Relaxed crystal structures

TiSi31C32 (P-43m), relaxed in r2SCAN+rVV10:
{"group": "P-43m", "cell": {"a": 8.728}, "sites": [["Ti", "1a", 0, 0, 0], ["Si", "1b", 0.5, 0.5, 0.5], ["Si", "3c", 0, 0.5, 0.5], ["Si", "3d", 0.5, 0, 0], ["Si", "12i", 0.2516, 0.2516, 0.0001], ["Si", "12i", 0.2502, 0.2502, 0.5], ["C", "4e", 0.1323, 0.1323, 0.1323], ["C", "4e", 0.6249, 0.6249, 0.6249], ["C", "12i", 0.376, 0.376, 0.1251], ["C", "12i", 0.1251, 0.1251, 0.6248]]}

VAlSi30C32 (P-43m), relaxed in r2SCAN+rVV10:
{"group": "P-43m", "cell": {"a": 8.729}, "sites": [["V", "1a", 0, 0, 0], ["Al", "1b", 0.5, 0.5, 0.5], ["Si", "3c", 0, 0.5, 0.5], ["Si", "3d", 0.5, 0, 0], ["Si", "12i", 0.2518, 0.2518, -0.002], ["Si", "12i", 0.2505, 0.2505, 0.5016], ["C", "4e", 0.1271, 0.1271, 0.1271], ["C", "4e", 0.6306, 0.6306, 0.6306], ["C", "12i", 0.3751, 0.3751, 0.1252], ["C", "12i", 0.1242, 0.1242, 0.6245]]}

TaAlSi38C40 (Pmm2), relaxed in r2SCAN+rVV10:
{"group": "Pmm2", "cell": {"a": 6.17, "b": 15.471, "c": 8.748}, "sites": [["Ta", "1a", 0, 0, 0.9984], ["Al", "1c", 0.5, 0, 0.9965], ["Si", "2g", 0, 0.2035, 0.001], ["Si", "2h", 0.5, 0.2009, -0.0015], ["Si", "2g", 0, 0.4012, 0.0001], ["Si", "2h", 0.5, 0.4008, -0.0002], ["Si", "4i", 0.2499, 0.102, 0.2554], ["Si", "4i", 0.2502, 0.301, 0.2495], ["Si", "2f", 0.25, 0.5, 0.2501], ["Si", "1a", 0, 0, 0.5016], ["Si", "1c", 0.5, 0, 0.5012], ["Si", "2g", 0, 0.2022, 0.5002], ["Si", "2h", 0.5, 0.2025, 0.5], ["Si", "2g", 0, 0.4005, 0.4996], ["Si", "2h", 0.5, 0.4005, 0.4997], ["Si", "4i", 0.2547, 0.103, 0.7461], ["Si", "4i", 0.2504, 0.3013, 0.7503], ["Si", "2f", 0.2501, 0.5, 0.7497], ["C", "2e", 0.2513, 0, 0.1414], ["C", "4i", 0.2502, 0.2005, 0.1257], ["C", "4i", 0.25, 0.4006, 0.1247], ["C", "2g", 0, 0.1017, 0.3795], ["C", "2h", 0.5, 0.1017, 0.3792], ["C", "2g", 0, 0.3011, 0.3739], ["C", "2h", 0.5, 0.3013, 0.3739], ["C", "1b", 0, 0.5, 0.3748], ["C", "1d", 0.5, 0.5, 0.3748], ["C", "2e", 0.2499, 0, 0.6263], ["C", "4i", 0.25, 0.2027, 0.6229], ["C", "4i", 0.25, 0.4005, 0.6246], ["C", "2g", 0, 0.1087, 0.8665], ["C", "2h", 0.5, 0.1054, 0.8689], ["C", "2g", 0, 0.3022, 0.8753], ["C", "2h", 0.5, 0.3016, 0.8757], ["C", "1b", 0, 0.5, 0.8745], ["C", "1d", 0.5, 0.5, 0.8746]]}

TaSi38BC40 (Pmm2), relaxed in r2SCAN+rVV10:
{"group": "Pmm2", "cell": {"a": 6.157, "b": 15.392, "c": 8.706}, "sites": [["Ta", "1a", 0, 0, 1.0004], ["B", "1c", 0.5, 0, 0.9964], ["Si", "2g", 0, 0.2027, 0.0007], ["Si", "2h", 0.5, 0.1972, -0.0008], ["Si", "2g", 0, 0.4006, 0], ["Si", "2h", 0.5, 0.3995, -0.0002], ["Si", "4i", 0.2541, 0.1, 0.2495], ["Si", "4i", 0.2501, 0.3001, 0.2499], ["Si", "2f", 0.2501, 0.5, 0.2499], ["Si", "1a", 0, 0, 0.4992], ["Si", "1c", 0.5, 0, 0.4997], ["Si", "2g", 0, 0.1993, 0.4997], ["Si", "2h", 0.5, 0.201, 0.4997], ["Si", "2g", 0, 0.3999, 0.5], ["Si", "2h", 0.5, 0.4002, 0.4998], ["Si", "4i", 0.2574, 0.0998, 0.7497], ["Si", "4i", 0.2504, 0.3, 0.7499], ["Si", "2f", 0.2501, 0.5, 0.7499], ["C", "2e", 0.2774, 0, 0.1245], ["C", "4i", 0.2502, 0.2001, 0.1249], ["C", "4i", 0.2499, 0.4001, 0.1249], ["C", "2g", 0, 0.0992, 0.3726], ["C", "2h", 0.5, 0.101, 0.377], ["C", "2g", 0, 0.2998, 0.3752], ["C", "2h", 0.5, 0.3005, 0.3744], ["C", "1b", 0, 0.5, 0.3749], ["C", "1d", 0.5, 0.5, 0.3749], ["C", "2e", 0.2497, 0, 0.6244], ["C", "4i", 0.2516, 0.2001, 0.6245], ["C", "4i", 0.2501, 0.4, 0.6249], ["C", "2g", 0, 0.107, 0.8662], ["C", "2h", 0.5, 0.0937, 0.8821], ["C", "2g", 0, 0.3013, 0.8747], ["C", "2h", 0.5, 0.2988, 0.8751], ["C", "1b", 0, 0.5, 0.8747], ["C", "1d", 0.5, 0.5, 0.875]]}

CaC2 (R-3m), relaxed in r2SCAN+rVV10:
{"group": "R-3m", "cell": {"a": 7.336, "c": 8.01}, "sites": [["Ca", "9e", 0.5, 0, 0], ["C", "18h", 0.1123, 0.2246, 0.0018]]}

CaMgC3 (P21/m), relaxed in r2SCAN+rVV10:
{"group": "P2_1/m", "cell": {"a": 5.062, "b": 4.996, "c": 6.244, "beta": 126.2}, "sites": [["Ca", "2e", 0.3425, 0.75, 0.2693], ["Mg", "2e", 0.1322, 0.75, 0.678], ["C", "2e", 0.7394, 0.75, -0.0011], ["C", "2e", 0.8115, 0.75, 0.2416], ["C", "2e", 0.7019, 0.75, 0.7707]]}

GeSi15C16 (Pmm2), relaxed in r2SCAN+rVV10:
{"group": "Pmm2", "cell": {"a": 3.087, "b": 12.348, "c": 8.729}, "sites": [["Ge", "1a", 0, 0, 1.0008], ["Si", "2g", 0, 0.2512, -0.0001], ["Si", "1b", 0, 0.5, 0], ["Si", "2h", 0.5, 0.1261, 0.2532], ["Si", "2h", 0.5, 0.3753, 0.2497], ["Si", "1a", 0, 0, 0.501], ["Si", "2g", 0, 0.2513, 0.5001], ["Si", "1b", 0, 0.5, 0.4997], ["Si", "2h", 0.5, 0.1267, 0.7478], ["Si", "2h", 0.5, 0.3755, 0.7501], ["C", "1c", 0.5, 0, 0.135], ["C", "2h", 0.5, 0.2499, 0.1252], ["C", "1d", 0.5, 0.5, 0.1247], ["C", "2g", 0, 0.1259, 0.3773], ["C", "2g", 0, 0.3754, 0.3743], ["C", "1c", 0.5, 0, 0.6258], ["C", "2h", 0.5, 0.2515, 0.624], ["C", "1d", 0.5, 0.5, 0.6247], ["C", "2g", 0, 0.1295, 0.8707], ["C", "2g", 0, 0.3757, 0.8751]]}

GeSi13C14 (Pmm2), relaxed in r2SCAN+rVV10:
{"group": "Pmm2", "cell": {"a": 3.088, "b": 21.62, "c": 4.366}, "sites": [["Ge", "1a", 0, 0, 0.0037], ["Si", "2g", 0, 0.1448, 0.0006], ["Si", "2g", 0, 0.2867, -0.0001], ["Si", "2g", 0, 0.4289, 0], ["Si", "2h", 0.5, 0.0733, 0.5024], ["Si", "2h", 0.5, 0.2154, 0.5002], ["Si", "2h", 0.5, 0.3577, 0.5], ["Si", "1d", 0.5, 0.5, 0.5], ["C", "1c", 0.5, 0, 0.2725], ["C", "2h", 0.5, 0.1441, 0.2493], ["C", "2h", 0.5, 0.2866, 0.2496], ["C", "2h", 0.5, 0.4289, 0.2496], ["C", "2g", 0, 0.0748, 0.7467], ["C", "2g", 0, 0.2157, 0.7497], ["C", "2g", 0, 0.3578, 0.7496], ["C", "1b", 0, 0.5, 0.7496]]}
